Relaxed point defects in Ni2V8O15 (C2/c)

Each is one defect in a periodic cell, named by the atoms that it adds and removes. Nearby atoms may have rearranged, and its site needn't be the most stable one. Unless it was free, the lattice is the bulk crystal's, which may come from another functional.

One O vacancy (Ni12O89V48, net moment 62 μB), relaxed in r2SCAN:
149
Lattice="4.8488 -7.4168 0.0141 0 14.8336 0 8.2315 -14.8336 20.4433" pbc="T T T"
O 3.565 -2.016 0.266
O 3.565 2.923 0.265
O 3.56 7.876 0.259
V 4.442 -3.728 0.627
V 4.438 1.194 0.626
V 4.433 6.153 0.628
O 0.897 2.185 1.016
O 0.933 7.132 0.982
O 0.916 12.078 0.979
V 2.182 -1.223 1.424
V 2.197 3.708 1.423
V 2.202 8.662 1.422
O 3.137 -4.523 1.818
O 3.137 0.414 1.783
O 3.119 5.371 1.796
O 5.329 -7.926 2.298
O 5.36 -3.003 2.308
O 5.343 1.931 2.297
Ni 1.345 6.172 2.646
Ni 1.326 11.106 2.65
Ni 1.358 1.237 2.685
O 2.708 -2.107 3.066
O 2.712 2.792 3.065
O 2.811 7.799 3.089
V 3.911 -3.614 3.405
V 3.973 1.226 3.44
V 3.984 6.151 3.46
O 4.86 -0.427 3.877
O 4.859 4.492 3.875
O 2.261 0.483 4.35
O 2.318 5.421 4.397
O 2.353 10.353 4.402
V 3.175 -1.193 4.714
V 3.17 3.736 4.693
V 3.085 8.626 4.738
O 4.477 -2.768 5.096
O 4.47 2.177 5.115
O 4.497 7.121 5.111
V 5.752 -1.23 5.521
V 5.776 3.737 5.532
V 5.851 -6.284 5.65
O 6.64 -9.427 5.842
O 6.595 -4.519 5.782
O 6.624 0.454 5.869
O 4.174 -5.408 6.189
O 4.079 -0.438 6.36
O 4.079 4.482 6.364
V 5.006 -3.698 6.753
V 4.964 1.23 6.797
V 4.972 6.113 6.777
O 6.235 -7.12 7.207
O 6.217 -2.141 7.165
O 6.224 2.788 7.156
Ni 7.622 1.222 7.543
Ni 7.629 -8.701 7.607
Ni 7.6 -3.734 7.584
O 3.608 -3.04 7.925
O 3.631 6.881 7.932
O 3.61 1.93 7.952
O 5.832 -9.497 8.443
O 5.832 -4.541 8.41
O 5.851 0.422 8.44
V 6.768 -11.145 8.802
V 6.767 -1.253 8.798
V 6.78 -6.172 8.858
O 8.06 -12.666 9.231
O 8.048 -7.717 9.264
O 8.039 -2.774 9.26
V 4.528 -3.754 9.598
V 4.541 1.181 9.616
V 4.524 6.136 9.608
O 5.409 -6.975 9.984
O 5.396 -2.026 9.967
O 5.407 2.912 9.975
O 7.688 -10.34 10.489
O 7.697 -5.39 10.514
O 7.687 -0.448 10.482
V 8.554 -13.55 10.845
V 8.554 -8.613 10.862
V 8.561 -3.657 10.855
O 5.04 -4.646 11.19
O 5.04 0.293 11.206
O 5.038 5.245 11.198
V 6.316 -6.164 11.677
V 6.323 -1.225 11.663
V 6.324 3.725 11.667
O 7.242 -7.838 12.023
O 7.243 -2.893 12.022
O 7.247 2.05 12.017
O 9.465 -14.288 12.521
O 9.467 -9.349 12.523
O 9.47 -4.398 12.523
Ni 5.473 -8.636 12.88
Ni 5.473 -3.694 12.878
Ni 5.477 1.253 12.883
O 6.88 -10.229 13.287
O 6.875 -5.282 13.29
O 6.878 -0.337 13.286
V 8.098 -13.578 13.687
V 8.101 -8.633 13.683
V 8.102 -3.688 13.683
O 8.98 -11.925 14.102
O 8.98 -6.979 14.102
O 8.981 -2.035 14.101
O 6.434 -7.895 14.623
O 6.435 -2.95 14.621
O 6.432 1.995 14.622
V 7.301 -11.162 14.927
V 7.301 -6.221 14.927
V 7.301 -1.273 14.922
O 8.602 -14.541 15.342
O 8.602 -9.594 15.341
O 8.601 -4.65 15.342
V 9.899 -16.107 15.758
V 9.903 -11.162 15.754
V 9.9 -6.219 15.756
O 10.769 -17.781 16.058
O 10.769 -12.838 16.063
O 10.769 -7.892 16.059
O 8.223 -11.923 16.579
O 8.221 -6.975 16.58
O 8.221 -2.031 16.58
V 9.102 -13.575 17
V 9.102 -8.63 16.997
V 9.103 -3.685 16.997
O 10.324 -15.167 17.396
O 10.323 -10.226 17.392
O 10.323 -5.279 17.394
Ni 11.731 -18.521 17.801
Ni 11.725 -13.577 17.801
Ni 11.728 -8.63 17.8
O 7.734 -9.34 18.158
O 7.733 -4.394 18.16
O 7.734 0.551 18.164
O 9.954 -12.777 18.669
O 9.957 -7.832 18.66
O 9.958 -2.886 18.66
V 10.88 -16.049 19.015
V 10.884 -11.102 19.011
V 10.881 -6.155 19.011
O 12.157 -19.472 19.484
O 12.168 -14.531 19.479
O 12.162 -9.582 19.483
V 8.642 -13.535 19.837
V 8.647 -8.603 19.826
V 8.644 -3.655 19.827
O 9.511 -15.267 20.192
O 9.516 -10.33 20.181
O 9.51 -5.384 20.187
